Relaxed structures: Fm-3m Li3Sb(110) on P-4m2 AlInP2(112) [zincblende (110)]

3 cells of Li3Sb(110) on 2 of AlInP2(112), with [1-1-2] along [11-1]; the film is strained by +0.4% and +0.1% in the plane and +0.1% along its normal. The learned potential PET-MAD placed the film on the substrate, for up to three pairs of terminations. DFT then relaxed up to 6 Å on each side of the interface, with the rest of the substrate held and the rest of the film rigid, and the same atoms of each slab alone.

The interface (18 Al, 18 In, 90 Li, 36 P and 30 Sb atoms), relaxed in r2SCAN+rVV10:
192
Lattice="0 8.0216 0 -11.3126 0 0 0 0 53.76" pbc="T T F"
P -7.132 5.844 7.193
P -1.476 5.844 7.193
P -7.332 2.04 7.355
P -1.676 2.04 7.355
Al -6.079 3.911 7.918
Al -0.423 3.911 7.918
In -6.048 7.989 7.872
In -0.392 7.989 7.872
Al -8.498 1.945 9.416
Al -2.841 1.945 9.416
P -9.918 3.85 9.394
P -4.262 3.85 9.394
In -8.487 5.938 9.368
In -2.831 5.938 9.368
P -9.89 0.022 9.586
P -4.234 0.022 9.586
P -7.088 1.855 11.369
P -1.431 1.855 11.369
In -5.681 3.963 11.512
In -0.025 3.963 11.512
P -7.113 6.053 11.539
P -1.456 6.053 11.539
Al -5.671 7.956 11.503
Al -0.015 7.956 11.503
P -9.899 7.875 13.394
P -4.242 7.875 13.394
In -8.485 1.949 13.483
In -2.828 1.949 13.483
Al -8.485 5.96 13.483
Al -2.828 5.96 13.483
P -9.899 4.045 13.573
P -4.242 4.045 13.573
P -7.07 5.881 15.399
P -1.414 5.881 15.399
Al -5.656 3.966 15.489
Al 0 3.966 15.489
In -5.656 7.977 15.489
In 0 7.977 15.489
P -7.07 2.051 15.579
P -1.414 2.051 15.579
P -9.899 3.887 17.404
P -4.242 3.887 17.404
Al -8.485 1.972 17.494
Al -2.828 1.972 17.494
In -8.485 5.983 17.494
In -2.828 5.983 17.494
P -9.899 0.057 17.584
P -4.242 0.057 17.584
P -7.095 1.875 19.403
P -1.446 1.865 19.464
In -0.023 3.946 19.451
In -5.687 3.966 19.492
Al -11.291 8 19.521
Al -5.672 7.995 19.48
P -7.077 6.08 19.61
P -1.38 6.072 19.55
Al -2.904 5.973 21.37
P -4.292 7.885 21.375
P -9.902 7.883 21.483
In -8.419 1.89 21.554
In -2.879 1.954 21.598
P -9.808 4.083 21.555
P -4.294 4.069 21.58
Al -8.401 6.052 21.608
Al -0.452 4.063 22.816
P -1.707 5.886 23.346
P -6.799 2.074 23.543
In -0.143 7.872 23.492
Al -5.611 4.198 23.573
P -1.343 2.129 23.681
P -7.25 5.957 23.689
In -5.274 7.871 23.738
Li -8.681 3.883 23.823
Li -3.067 6.881 25.419
Sb -8.131 1.862 25.737
Li -1.438 4.609 25.651
Li -8.823 7.041 25.666
Li -10.936 1.893 25.805
Li -5.303 1.739 25.899
Li -2.505 1.879 25.939
Sb -4.324 4.356 25.947
Li -7.169 4.512 26.025
Li -5.849 6.882 26.187
Sb -0.264 7.241 26.235
Li -8.961 3.295 28.101
Li -10.602 5.655 28.096
Li -6.997 0.522 28.176
Sb -4.186 0.462 28.164
Li -1.397 0.61 28.248
Li -3.258 3.136 28.237
Li -6.032 3.225 28.216
Sb -0.473 3.19 28.172
Li -2.128 5.906 28.183
Li -9.953 0.337 28.264
Li -5.056 5.806 28.307
Sb -7.864 5.904 28.25
Li -10.78 1.831 30.49
Sb -7.952 1.831 30.49
Li -5.123 1.831 30.49
Li -2.295 1.831 30.49
Li -9.837 4.505 30.49
Li -7.009 4.505 30.49
Sb -4.181 4.505 30.49
Li -1.353 4.505 30.49
Li -8.894 7.179 30.49
Li -6.066 7.179 30.49
Li -3.238 7.179 30.49
Sb -0.41 7.179 30.49
Li -9.837 0.494 32.8
Li -7.009 0.494 32.8
Sb -4.181 0.494 32.8
Li -1.353 0.494 32.8
Li -8.894 3.168 32.8
Li -6.066 3.168 32.8
Li -3.238 3.168 32.8
Sb -0.41 3.168 32.8
Li -10.78 5.842 32.8
Sb -7.952 5.842 32.8
Li -5.123 5.842 32.8
Li -2.295 5.842 32.8
Li -10.78 1.831 35.109
Sb -7.952 1.831 35.109
Li -5.123 1.831 35.109
Li -2.295 1.831 35.109
Li -9.837 4.505 35.109
Li -7.009 4.505 35.109
Sb -4.181 4.505 35.109
Li -1.353 4.505 35.109
Li -8.894 7.179 35.109
Li -6.066 7.179 35.109
Li -3.238 7.179 35.109
Sb -0.41 7.179 35.109
Li -9.837 0.494 37.419
Li -7.009 0.494 37.419
Sb -4.181 0.494 37.419
Li -1.353 0.494 37.419
Li -8.894 3.168 37.419
Li -6.066 3.168 37.419
Li -3.238 3.168 37.419
Sb -0.41 3.168 37.419
Li -10.78 5.842 37.419
Sb -7.952 5.842 37.419
Li -5.123 5.842 37.419
Li -2.295 5.842 37.419
Li -10.78 1.831 39.728
Sb -7.952 1.831 39.728
Li -5.123 1.831 39.728
Li -2.295 1.831 39.728
Li -9.837 4.505 39.728
Li -7.009 4.505 39.728
Sb -4.181 4.505 39.728
Li -1.353 4.505 39.728
Li -8.894 7.179 39.728
Li -6.066 7.179 39.728
Li -3.238 7.179 39.728
Sb -0.41 7.179 39.728
Li -9.837 0.494 42.038
Li -7.009 0.494 42.038
Sb -4.181 0.494 42.038
Li -1.353 0.494 42.038
Li -8.894 3.168 42.038
Li -6.066 3.168 42.038
Li -3.238 3.168 42.038
Sb -0.41 3.168 42.038
Li -10.78 5.842 42.038
Sb -7.952 5.842 42.038
Li -5.123 5.842 42.038
Li -2.295 5.842 42.038
Li -5.085 1.783 44.304
Li -2.289 1.836 44.321
Li -10.813 1.885 44.303
Li -9.831 4.51 44.321
Li -1.314 4.457 44.304
Li -7.042 4.559 44.303
Li -8.856 7.131 44.304
Li -6.06 7.184 44.321
Li -3.271 7.232 44.303
Sb -7.949 1.835 44.429
Sb -4.178 4.508 44.429
Sb -0.407 7.182 44.429
Li -9.835 0.492 46.329
Li -6.065 3.166 46.329
Li -2.294 5.84 46.329
Sb -4.181 0.498 46.6
Sb -0.41 3.172 46.6
Sb -7.952 5.846 46.6
Li -6.878 0.31 46.664
Li -1.482 0.682 46.653
Li -3.107 2.984 46.664
Li -9.024 3.356 46.653
Li -10.649 5.658 46.664
Li -5.253 6.03 46.653

The strained slab of Fm-3m Li3Sb(110) alone (90 Li and 30 Sb atoms), relaxed in r2SCAN+rVV10:
120
Lattice="0 8.0216 0 -11.3126 0 0 0 0 34.56" pbc="T T F"
Li -10.645 1.64 6.848
Li -5.248 2.01 6.841
Li -1.474 4.682 6.845
Li -3.103 6.988 6.85
Li -9.017 7.356 6.844
Li -6.873 4.315 6.857
Sb -7.946 1.824 6.962
Sb -4.173 4.497 6.964
Sb -0.403 7.171 6.966
Li -2.292 1.827 7.22
Li -9.828 4.496 7.22
Li -6.06 7.174 7.22
Sb -4.176 0.488 9.114
Sb -0.403 3.16 9.115
Sb -7.946 5.835 9.115
Li -9.832 0.48 9.174
Li -7.043 0.542 9.25
Li -8.849 3.103 9.25
Li -6.049 3.153 9.18
Li -5.078 5.778 9.249
Li -2.28 5.834 9.175
Li -1.31 0.432 9.25
Li -3.266 3.218 9.251
Li -10.809 5.887 9.251
Li -10.777 1.819 11.517
Sb -7.949 1.819 11.517
Li -5.121 1.819 11.517
Li -2.293 1.819 11.517
Li -9.835 4.493 11.517
Li -7.007 4.493 11.517
Sb -4.178 4.493 11.517
Li -1.35 4.493 11.517
Li -8.892 7.167 11.517
Li -6.064 7.167 11.517
Li -3.236 7.167 11.517
Sb -0.408 7.167 11.517
Li -9.835 0.482 13.826
Li -7.007 0.482 13.826
Sb -4.178 0.482 13.826
Li -1.35 0.482 13.826
Li -8.892 3.156 13.826
Li -6.064 3.156 13.826
Li -3.236 3.156 13.826
Sb -0.408 3.156 13.826
Li -10.777 5.83 13.826
Sb -7.949 5.83 13.826
Li -5.121 5.83 13.826
Li -2.293 5.83 13.826
Li -10.777 1.819 16.136
Sb -7.949 1.819 16.136
Li -5.121 1.819 16.136
Li -2.293 1.819 16.136
Li -9.835 4.493 16.136
Li -7.007 4.493 16.136
Sb -4.178 4.493 16.136
Li -1.35 4.493 16.136
Li -8.892 7.167 16.136
Li -6.064 7.167 16.136
Li -3.236 7.167 16.136
Sb -0.408 7.167 16.136
Li -9.835 0.482 18.445
Li -7.007 0.482 18.445
Sb -4.178 0.482 18.445
Li -1.35 0.482 18.445
Li -8.892 3.156 18.445
Li -6.064 3.156 18.445
Li -3.236 3.156 18.445
Sb -0.408 3.156 18.445
Li -10.777 5.83 18.445
Sb -7.949 5.83 18.445
Li -5.121 5.83 18.445
Li -2.293 5.83 18.445
Li -10.777 1.819 20.755
Sb -7.949 1.819 20.755
Li -5.121 1.819 20.755
Li -2.293 1.819 20.755
Li -9.835 4.493 20.755
Li -7.007 4.493 20.755
Sb -4.178 4.493 20.755
Li -1.35 4.493 20.755
Li -8.892 7.167 20.755
Li -6.064 7.167 20.755
Li -3.236 7.167 20.755
Sb -0.408 7.167 20.755
Li -9.835 0.482 23.064
Li -7.007 0.482 23.064
Sb -4.178 0.482 23.064
Li -1.35 0.482 23.064
Li -8.892 3.156 23.064
Li -6.064 3.156 23.064
Li -3.236 3.156 23.064
Sb -0.408 3.156 23.064
Li -10.777 5.83 23.064
Sb -7.949 5.83 23.064
Li -5.121 5.83 23.064
Li -2.293 5.83 23.064
Li -5.082 1.771 25.331
Li -2.286 1.824 25.348
Li -10.81 1.873 25.33
Li -1.312 4.445 25.331
Li -9.828 4.498 25.348
Li -7.04 4.546 25.33
Li -8.853 7.119 25.331
Li -6.057 7.172 25.348
Li -3.269 7.22 25.33
Sb -7.947 1.823 25.456
Sb -4.176 4.496 25.456
Sb -0.405 7.17 25.456
Li -9.833 0.48 27.355
Li -6.062 3.154 27.355
Li -2.292 5.828 27.355
Sb -4.179 0.486 27.627
Sb -0.408 3.16 27.627
Sb -7.95 5.834 27.627
Li -6.875 0.298 27.691
Li -1.48 0.67 27.68
Li -3.105 2.972 27.691
Li -9.022 3.344 27.68
Li -10.646 5.646 27.691
Li -5.251 6.018 27.68
